Relaxed structures: P42/mnm TaO2(100) on F-43m GaAs(110)

8 cells of TaO2(100) on 5 of GaAs(110), with [001] along [001]; the film is strained by +0.9% and −1.0% in the plane and −0.1% along its normal. The learned potential PET-MAD placed the film on the substrate, for up to three pairs of terminations. DFT then relaxed up to 6 Å on each side of the interface, with the rest of the substrate held and the rest of the film rigid, and the same atoms of each slab alone.

The strained slab of P42/mnm TaO2(100) alone (80 O and 40 Ta atoms), relaxed in r2SCAN+rVV10:
120
Lattice="0 5.6497 0 -19.9747 0 0 0 0 25.6" pbc="T T F"
O -18.805 2.513 6.628
O -13.821 2.504 6.631
O -3.822 2.519 6.627
O -8.831 5.382 6.632
O -9.337 2.571 6.95
O -19.326 5.326 6.949
O -14.331 5.316 6.949
O -4.351 5.332 6.951
Ta -8.75 1.066 8.018
Ta -18.738 1.179 8.017
Ta -13.744 1.17 8.018
Ta -3.757 1.186 8.016
Ta -18.618 3.877 7.982
Ta -13.621 3.867 7.984
Ta -3.638 3.882 7.981
Ta -8.629 4.019 7.985
O -7.451 2.497 8.678
O -17.444 5.4 8.688
O -12.443 5.391 8.678
O -2.465 5.405 8.688
O -17.391 2.437 8.809
O -12.398 2.423 8.812
O -2.408 2.444 8.807
O -7.402 5.463 8.809
O -15.011 3.93 9.289
O -5.024 3.936 9.29
O -0.032 3.935 9.288
O -10.015 3.957 9.29
O -15.091 1.132 9.355
O -10.098 1.097 9.354
O -5.105 1.147 9.353
O -0.11 1.137 9.354
Ta -16.196 2.635 10.41
Ta -11.192 2.635 10.4
Ta -6.229 2.628 10.378
Ta -1.216 2.638 10.409
Ta -16.206 5.264 10.37
Ta -11.223 5.263 10.379
Ta -6.198 5.258 10.4
Ta -1.224 5.268 10.37
O -17.341 1.118 11.342
O -12.347 1.114 11.342
O -7.354 1.126 11.342
O -2.36 1.122 11.342
O -12.43 3.949 11.381
O -7.437 3.939 11.379
O -17.421 3.974 11.382
O -2.441 3.977 11.381
O -19.842 2.493 11.818
O -14.853 2.491 11.821
O -9.857 2.485 11.817
O -4.88 2.496 11.8
O -19.866 5.404 11.802
O -14.869 5.404 11.8
O -9.876 5.396 11.802
O -4.865 5.406 11.818
Ta -18.714 1.121 12.838
Ta -13.72 1.121 12.838
Ta -8.726 1.121 12.838
Ta -3.733 1.121 12.838
Ta -18.714 3.946 12.838
Ta -13.72 3.946 12.838
Ta -8.726 3.946 12.838
Ta -3.733 3.946 12.838
O -17.622 2.534 13.912
O -12.628 2.534 13.912
O -7.634 2.534 13.912
O -2.641 2.534 13.912
O -17.622 5.359 13.912
O -12.628 5.359 13.912
O -7.634 5.359 13.912
O -2.641 5.359 13.912
O -15.081 1.114 14.316
O -10.087 1.114 14.316
O -5.093 1.114 14.316
O -0.099 1.114 14.316
O -15.081 3.939 14.316
O -10.087 3.939 14.316
O -5.093 3.939 14.316
O -0.099 3.939 14.316
Ta -16.237 2.528 15.301
Ta -11.243 2.528 15.301
Ta -6.249 2.528 15.301
Ta -1.256 2.528 15.301
Ta -16.237 5.353 15.301
Ta -11.243 5.353 15.301
Ta -6.249 5.353 15.301
Ta -1.256 5.353 15.301
O -17.38 1.116 16.372
O -12.387 1.116 16.372
O -7.393 1.116 16.372
O -2.399 1.116 16.372
O -17.38 3.941 16.372
O -12.387 3.941 16.372
O -7.393 3.941 16.372
O -2.399 3.941 16.372
O -15.026 2.535 16.948
O -10.032 2.535 16.948
O -5.038 2.535 16.948
O -0.045 2.535 16.948
O -15.026 5.36 16.948
O -10.032 5.36 16.948
O -5.038 5.36 16.948
O -0.045 5.36 16.948
Ta -18.752 1.124 17.689
Ta -13.758 1.124 17.689
Ta -8.765 1.124 17.689
Ta -3.771 1.124 17.689
Ta -18.752 3.949 17.689
Ta -13.758 3.949 17.689
Ta -8.765 3.949 17.689
Ta -3.771 3.949 17.689
O -18.375 2.535 18.963
O -13.381 2.535 18.963
O -8.388 2.535 18.963
O -3.394 2.535 18.963
O -18.375 5.36 18.963
O -13.381 5.36 18.963
O -8.388 5.36 18.963
O -3.394 5.36 18.963
